Relaxed structures from a DFT study of the aqueous cleavage of the Ge-Si bond of Ge(GeH3)(SiH3)(OH)-SiH3 (a cluster model of SiGe) by water; 3 further explicit waters

They can include metastable forms and fragments. Learned potentials proposed many of the starting structures.

The reactants' complex (2 Ge, 18 H, 5 O and 2 Si atoms, singlet), relaxed in B3LYP-D4 in a continuum of water:
27
pbc="F F F"
O -0.228 -0.895 -1.131
Ge 0.216 0.898 -1.22
Si -1.658 2.016 -2.224
Ge 0.649 1.688 1.06
Si 2.192 0.878 -2.577
O 1.627 -2.3 0.213
O 0.767 -2.291 2.794
O -2.545 -1.149 0.289
O -1.589 -0.914 2.834
H 0.936 -1.813 -0.315
H -1.905 1.499 -3.596
H -1.392 3.476 -2.297
H -2.873 1.786 -1.399
H 1.511 0.664 1.823
H -0.671 1.899 1.829
H 1.401 3.035 1.009
H 3.269 0.11 -1.902
H 2.651 2.274 -2.792
H 1.904 0.252 -3.894
H -1.078 -1.014 -0.634
H 1.108 -2.303 1.861
H 1.454 -1.841 3.307
H -0.713 -1.38 2.836
H -3.083 -0.363 0.11
H -2.237 -1.043 1.226
H 1.659 -3.19 -0.169
H -1.371 0.022 2.96

The products' complex (2 Ge, 18 H, 5 O and 2 Si atoms, singlet), relaxed in B3LYP-D4 in a continuum of water:
27
pbc="F F F"
O -0.697 -0.069 -2.536
Ge 0.282 -0.384 -1.004
Si -0.819 -2.326 -0.093
Ge 2.668 -0.293 -1.516
Si 1.22 -0.185 2.927
O -3.309 0.318 -1.806
O 1.831 3.036 0.31
O -2.664 1.055 0.754
O -0.017 1.066 0.054
H -0.322 0.646 -3.075
H -1.526 -1.952 1.155
H -1.793 -2.838 -1.09
H 0.189 -3.374 0.2
H 2.939 0.938 -2.399
H 3.069 -1.573 -2.272
H 3.468 -0.189 -0.207
H 1.371 -1.181 1.839
H 2.012 1.026 2.612
H -0.21 0.163 3.099
H -2.394 0.17 -2.154
H -3.759 -0.535 -1.909
H 2.353 2.773 1.082
H 1.143 2.329 0.231
H -0.951 1.106 0.382
H -2.986 0.743 -0.129
H 1.728 -0.784 4.188
H -2.827 0.315 1.358

An intermediate (2 Ge, 18 H, 5 O and 2 Si atoms, singlet), relaxed in B3LYP-D4 in a continuum of water:
27
pbc="F F F"
O -0.805 1.052 0.095
Ge -0.942 -0.743 0.307
Si -0.222 -1.436 2.5
Ge -2.944 -1.473 -0.885
Si 1.413 2.137 2.342
O 2.552 0.028 -0.095
O -0.731 1.726 -2.56
O -0.012 -0.78 -3.249
O 0.51 -1.352 -0.817
H -0.051 1.404 0.657
H -0.87 -2.74 2.791
H -0.665 -0.419 3.481
H 1.251 -1.587 2.507
H -4.126 -1.4 0.093
H -3.16 -0.531 -2.078
H -2.715 -2.917 -1.354
H 2.214 1.44 3.431
H 2.231 3.417 2.253
H 0.284 2.663 3.217
H 3.197 -0.468 0.434
H 2.126 0.66 0.548
H -0.046 2.396 -2.709
H -0.732 1.569 -1.582
H 0.771 -0.786 -3.821
H -0.248 0.179 -3.121
H 1.379 -0.866 -0.567
H 0.339 -1.172 -1.82
